Relaxed surfaces of OsGaAl (Fdd2)

Miller indices refer to the conventional cell with roughly a = 4.7 Å, b = 8.7 Å, c = 8.1 Å. A slab's termination, or an adsorbate's site, needn't be the most stable one. Unless it was free, the lattice is the bulk crystal's, which may come from another functional.

A (010) slab (8 Al, 8 Ga and 8 Os atoms), relaxed in r2SCAN:
24
Lattice="4.687 0 0 -2.3435 4.0557 0 0 0 29.757" pbc="T T F"
Ga 2.376 1.348 7.035
Al -0.035 2.666 7.132
Os -2.336 4.046 7.264
Al 1.192 0.661 9.357
Os 3.503 2.033 9.405
Ga 1.154 3.368 9.374
Os 2.343 0.015 11.59
Ga 0.003 1.35 11.573
Al 2.344 2.68 11.583
Al 3.518 0.651 13.777
Os 1.171 2.04 13.781
Ga -1.17 3.378 13.781
Os 0 0.012 15.976
Ga 2.345 1.35 15.976
Al 0.003 2.679 15.98
Al 1.172 0.653 18.174
Os -1.173 2.042 18.167
Ga 1.174 3.378 18.184
Os 2.331 0.005 20.352
Ga -0.018 1.34 20.383
Al 2.364 2.689 20.4
Os 1.179 2.018 22.493
Al 3.48 0.638 22.625
Ga -1.139 3.376 22.722

A (111) slab (8 Al, 8 Ga and 8 Os atoms), relaxed in r2SCAN with the first 10 atoms held:
24
Lattice="4.6841 0 0 -1.1725 4.8394 0 0 0 28.7993" pbc="T T F"
Al 3.495 0.296 11.795
Os 2.356 2.582 12.085
Os 0.014 4.576 13.006
Ga 0.003 2.011 13.32
Ga 2.345 4.006 14.241
Al 2.325 1.439 14.559
Al -0.017 3.434 15.48
Os 0.017 0.88 15.77
Os 2.359 2.874 16.691
Ga 2.348 0.31 17.004
Al 2.374 4.594 7.377
Al 0.99 1.965 8.033
Os 0.041 4.298 8.421
Os 3.536 1.388 9.378
Ga 2.344 3.621 9.671
Ga 1.173 0.887 10.541
Al -0.02 3.146 10.865
Ga 0.012 2.303 17.929
Al 3.495 4.558 18.272
Al 2.348 1.818 19.12
Os 1.168 4.061 19.396
Os -0.04 1.133 20.378
Ga 3.718 3.479 20.806
Ga 2.282 0.889 21.466

A (113) slab (10 Al, 10 Ga and 10 Os atoms), relaxed in r2SCAN with the first 12 atoms held:
30
Lattice="4.9794 0 0 -1.6705 7.4114 0 0 0 24.0294" pbc="T T F"
Ga 3.593 4.323 10.03
Os -0.284 6.785 10.019
Al 2.49 1.865 10.05
Os 3.876 0.484 11.716
Al 0 2.975 11.748
Ga 1.103 5.432 11.728
Ga 1.387 0.861 12.293
Os 2.49 3.324 12.282
Al 3.593 5.815 12.313
Ga 3.876 1.971 13.991
Os 0 4.434 13.979
Al 1.103 6.925 14.011
Ga 2.401 4.964 7.199
Al 1.022 2.515 7.278
Os 4.948 0 7.416
Ga 2.49 0.441 7.421
Os 3.544 2.785 7.84
Al -0.206 5.38 7.813
Ga 0.024 1.476 9.508
Os 1.099 3.963 9.464
Al 2.155 6.486 9.456
Al 1.37 2.344 14.548
Ga 2.517 4.774 14.535
Os -1.377 7.251 14.56
Os 2.819 1.014 16.185
Ga -0.019 5.923 16.307
Al 3.869 3.411 16.409
Os 1.402 3.806 16.618
Al 2.388 6.247 16.736
Ga 0.374 1.351 16.884

A (110) slab (10 Al, 10 Ga and 10 Os atoms), relaxed in r2SCAN:
30
Lattice="4.9794 0 0 0 8.1114 0 0 0 22.6509" pbc="T T F"
Ga 4.604 0.529 6.988
Ga 2.215 2.507 7.064
Al 2.094 5.467 7.073
Al 4.654 3.631 7.196
Os 2.129 8.063 7.334
Os 4.587 6.141 7.358
Al 1.05 1.367 9.179
Os 3.572 2.061 9.242
Ga 3.518 4.772 9.242
Os 1.071 4.022 9.275
Ga 1.087 6.751 9.304
Al 3.577 7.503 9.3
Os 0 0.011 11.325
Ga 2.49 0.751 11.325
Ga 0 2.679 11.325
Al 2.49 3.428 11.325
Al 0 5.381 11.325
Os 2.49 6.084 11.325
Ga 3.892 6.751 13.347
Os 1.407 2.061 13.409
Os 3.908 4.022 13.376
Ga 1.461 4.772 13.409
Al 1.402 7.503 13.35
Al 3.929 1.367 13.472
Os 0.393 6.141 15.293
Os 2.85 8.063 15.317
Al 0.325 3.631 15.455
Ga 2.764 2.507 15.587
Al 2.885 5.467 15.578
Ga 0.375 0.529 15.663
